Relaxed structures: Fm-3m Co(100) on R-3c NdAlO3(01-12)

5 cells of Co(100) on 1 of NdAlO3(01-12), with [031] along [01-1-1]; the film is strained by −4.0% and −4.7% in the plane and +4.8% along its normal. The learned potential PET-MAD placed the film on the substrate, for up to three pairs of terminations. DFT then relaxed up to 6 Å on each side of the interface, with the rest of the substrate held and the rest of the film rigid, and the same atoms of each slab alone.

The interface (10 Al, 35 Co, 10 Nd and 30 O atoms), relaxed in r2SCAN+rVV10:
85
Lattice="5.2762 0 0 0 5.3164 0 0 0 46.08" pbc="T T F"
O 5.146 0.335 7.086
Nd 5.147 2.441 7.354
O 1.159 3.875 8.87
O 3.82 3.905 8.861
Al 5.14 5.244 8.882
O 1.202 1.379 9.147
O 3.838 1.403 9.153
Al 2.506 2.703 9.223
Nd 2.489 0.046 10.843
O 5.16 5.121 10.891
Nd 5.133 2.658 10.96
O 2.519 2.876 11.004
O 3.74 1.217 12.67
O 1.109 1.426 12.682
Al 5.155 0 12.847
Al 2.517 2.658 12.847
O 3.962 3.862 13.024
O 1.324 4.113 13.024
Nd 2.537 0 14.72
O 5.175 0.251 14.72
O 2.537 2.408 14.72
Nd 5.175 2.658 14.72
O 1.112 3.862 16.415
O 3.75 4.113 16.415
Al 5.196 0 16.592
Al 2.558 2.658 16.592
O 1.365 1.204 16.769
O 4.003 1.454 16.769
Nd 2.578 0 18.464
Nd 5.216 2.658 18.464
O 2.578 2.909 18.464
O 5.216 5.066 18.464
O 3.791 1.204 20.16
O 1.152 1.454 20.16
Al 2.6 2.661 20.312
Al 5.236 5.312 20.346
O 4.045 3.86 20.505
O 1.411 4.123 20.53
O 2.595 2.416 22.15
O 5.227 0.217 22.248
Nd 0.003 2.644 22.165
Nd 2.642 5.296 22.311
Al 2.616 2.623 23.917
O 1.28 3.934 23.946
O 3.928 3.946 23.961
Al 5.26 0.037 24.19
O 1.305 1.386 24.216
O 3.95 1.403 24.203
Nd 5.247 2.727 25.626
O 5.264 5.114 26.114
Co 4.232 0.331 27.752
Co 1.066 4.577 27.859
Co 2.129 1.426 28.066
Co 3.164 3.511 28.103
Co 5.256 2.416 28.296
Co 2.645 5.122 29.809
Co 0.537 0.813 29.864
Co 3.675 1.896 29.908
Co 1.596 3.015 29.895
Co 4.75 4.093 29.864
Co 4.221 0.328 31.716
Co 2.106 1.39 31.716
Co 0.004 2.458 31.698
Co 3.173 3.522 31.714
Co 1.065 4.582 31.715
Co 0.53 0.862 33.545
Co 3.696 1.925 33.545
Co 1.585 2.989 33.545
Co 4.751 4.052 33.545
Co 2.641 5.115 33.545
Co 4.223 0.33 35.38
Co 2.113 1.394 35.38
Co 0.003 2.457 35.38
Co 3.168 3.52 35.38
Co 1.058 4.583 35.38
Co 0.53 0.862 37.215
Co 3.696 1.925 37.215
Co 1.585 2.989 37.215
Co 4.751 4.052 37.215
Co 2.641 5.115 37.215
Co 4.223 0.33 39.05
Co 2.113 1.394 39.05
Co 0.003 2.457 39.05
Co 3.168 3.52 39.05
Co 1.058 4.583 39.05

The slab of R-3c NdAlO3(01-12) alone (10 Al, 10 Nd and 30 O atoms), relaxed in r2SCAN+rVV10:
50
Lattice="5.2762 0 0 0 5.3164 0 0 0 33.6" pbc="T T F"
O 5.146 0.335 7.295
Nd 5.147 2.441 7.564
O 1.159 3.875 9.079
O 3.82 3.905 9.07
Al 5.14 5.244 9.091
O 1.202 1.379 9.356
O 3.838 1.403 9.362
Al 2.506 2.703 9.433
Nd 2.489 0.046 11.052
O 5.16 5.121 11.101
Nd 5.133 2.658 11.169
O 2.519 2.876 11.213
O 3.74 1.217 12.879
O 1.109 1.426 12.892
Al 5.155 0 13.056
Al 2.517 2.658 13.056
O 3.962 3.862 13.233
O 1.324 4.113 13.233
Nd 2.537 0 14.929
O 5.175 0.251 14.929
O 2.537 2.408 14.929
Nd 5.175 2.658 14.929
O 1.112 3.862 16.625
O 3.75 4.113 16.625
Al 5.196 0 16.801
Al 2.558 2.658 16.801
O 1.365 1.204 16.978
O 4.003 1.454 16.978
Nd 2.578 0 18.674
Nd 5.216 2.658 18.674
O 2.578 2.909 18.674
O 5.216 5.066 18.674
O 3.791 1.204 20.37
O 1.152 1.454 20.37
Al 2.6 2.656 20.525
Al 5.237 0.004 20.568
O 4.041 3.868 20.733
O 1.409 4.123 20.753
O 2.599 2.383 22.356
Nd 0.008 2.656 22.398
O 5.233 0.25 22.484
Nd 2.648 5.289 22.517
Al 2.626 2.626 24.109
O 1.291 3.924 24.137
O 3.927 3.945 24.146
Al 5.264 0.067 24.469
O 1.316 1.429 24.497
O 3.968 1.46 24.482
Nd 5.267 2.819 25.888
O 5.261 4.98 26.238

The strained slab of Fm-3m Co(100) alone (35 Co atoms), relaxed in r2SCAN+rVV10:
35
Lattice="5.2762 0 0 0 5.3164 0 0 0 25.6" pbc="T T F"
Co 4.223 0.329 7.332
Co 2.112 1.393 7.332
Co 0.002 2.456 7.332
Co 3.168 3.519 7.332
Co 1.057 4.582 7.332
Co 0.53 0.861 9.117
Co 3.695 1.924 9.117
Co 1.585 2.988 9.117
Co 4.751 4.051 9.117
Co 2.64 5.114 9.117
Co 4.223 0.329 10.965
Co 2.112 1.393 10.965
Co 0.002 2.456 10.965
Co 3.168 3.519 10.965
Co 1.057 4.582 10.965
Co 0.53 0.861 12.8
Co 3.695 1.924 12.8
Co 1.585 2.988 12.8
Co 4.751 4.051 12.8
Co 2.64 5.114 12.8
Co 4.223 0.329 14.635
Co 2.112 1.393 14.635
Co 0.002 2.456 14.635
Co 3.168 3.519 14.635
Co 1.057 4.582 14.635
Co 0.53 0.861 16.47
Co 3.695 1.924 16.47
Co 1.585 2.988 16.47
Co 4.751 4.051 16.47
Co 2.64 5.114 16.47
Co 4.223 0.329 18.305
Co 2.112 1.393 18.305
Co 0.002 2.456 18.305
Co 3.168 3.519 18.305
Co 1.057 4.582 18.305
